Relaxed point defects in TaNi2K3O6 (C2/m)

Each is one defect in a periodic cell, named by the atoms that it adds and removes. Nearby atoms may have rearranged, and its site needn't be the most stable one. Unless it was free, the lattice is the bulk crystal's, which may come from another functional.

One O vacancy (K24Ni16O47Ta8, net moment 30 μB), relaxed in r2SCAN+U:
95
Lattice="-9.0198 0 -6.0551 19.8298 -9.3714 6.0783 -19.8298 -9.3714 -6.0783" pbc="T T T"
K -18.944 -11.029 -9.075
K -21.618 -9.371 -9.064
K -18.944 -7.714 -9.075
O -15.435 -14.042 -7.158
O -18.164 -9.371 -7.207
O -15.435 -4.701 -7.158
O -12.592 -15.517 -7.149
O -12.586 -12.56 -7.111
O -15.276 -10.792 -7.064
O -15.276 -7.951 -7.064
O -12.586 -6.182 -7.111
O -12.592 -3.226 -7.149
Ta -14.231 -9.371 -6.182
Ta -11.735 -14.075 -6.062
Ta -19.773 -9.371 -6.07
Ta -11.735 -4.668 -6.062
Ni -14.439 -12.506 -6.043
Ni -9.012 -12.504 -6.049
Ni -11.661 -10.977 -6.033
Ni -17.078 -10.837 -6.005
Ta -8.998 -9.371 -6.041
Ni -17.078 -7.906 -6.005
Ni -11.661 -7.766 -6.033
Ni -14.439 -6.237 -6.043
Ni -9.012 -6.239 -6.049
O -8.164 -17.275 -4.954
O -10.888 -15.536 -4.989
O -5.462 -15.521 -4.96
O -10.869 -12.595 -4.975
O -13.593 -10.806 -4.96
O -8.18 -10.833 -4.954
O -10.738 -9.371 -4.98
O -13.593 -7.937 -4.96
O -8.18 -7.91 -4.954
O -10.869 -6.148 -4.975
O -10.888 -3.207 -4.989
O -5.462 -3.221 -4.96
O -8.164 -1.468 -4.954
O -8.021 -14.063 -4.946
O -8.021 -4.68 -4.946
K -4.537 -11.037 -3.09
K -1.768 -9.371 -3.06
K -4.537 -7.705 -3.09
K -4.517 -17.089 -3.009
K -7.223 -15.684 -3.029
K -1.802 -15.693 -3.01
K -4.525 -14.041 -3.031
K -7.228 -12.414 -3.024
K -1.825 -12.414 -3.012
K 0.881 -11.008 -3.018
K -7.244 -9.371 -2.988
K 0.881 -7.735 -3.018
K -7.228 -6.329 -3.024
K -1.825 -6.328 -3.012
K -4.525 -4.702 -3.031
K -7.223 -3.059 -3.029
K -1.802 -3.05 -3.01
K -4.517 -1.654 -3.009
O 1.788 -15.399 -1.15
O -3.667 -9.371 -1.2
O 1.788 -3.344 -1.15
O -0.855 -17.263 -1.057
O -1.032 -14.049 -1.096
O -0.856 -10.85 -1.064
O 4.553 -10.838 -1.078
O 1.675 -9.371 -1.095
O 7.09 -9.371 -1.098
O -0.856 -7.893 -1.064
O 4.553 -7.905 -1.078
O -1.032 -4.693 -1.096
O -0.855 -1.48 -1.057
O 1.849 -12.545 -1.045
O 1.849 -6.198 -1.045
Ni -0.002 -15.619 -0.007
Ta 2.674 -14.098 -0.011
Ni 5.379 -12.506 0.014
Ni 2.702 -10.948 0.014
Ni 8.118 -10.914 0.018
Ta 5.4 -9.371 0.007
Ni 2.702 -7.794 0.014
Ni 8.118 -7.828 0.018
Ni 5.379 -6.237 0.014
Ta 2.674 -4.644 -0.011
Ni -0.002 -3.123 -0.007
O 6.406 -14.061 1.12
O 3.549 -12.573 1.07
O 6.254 -10.841 1.082
O 3.712 -9.371 1.104
O 9.112 -9.371 1.102
O 6.254 -7.902 1.082
O 3.549 -6.169 1.07
O 6.406 -4.681 1.12
K 9.892 -14.001 3.023
K 9.892 -4.741 3.023
K 12.564 -9.371 3.09
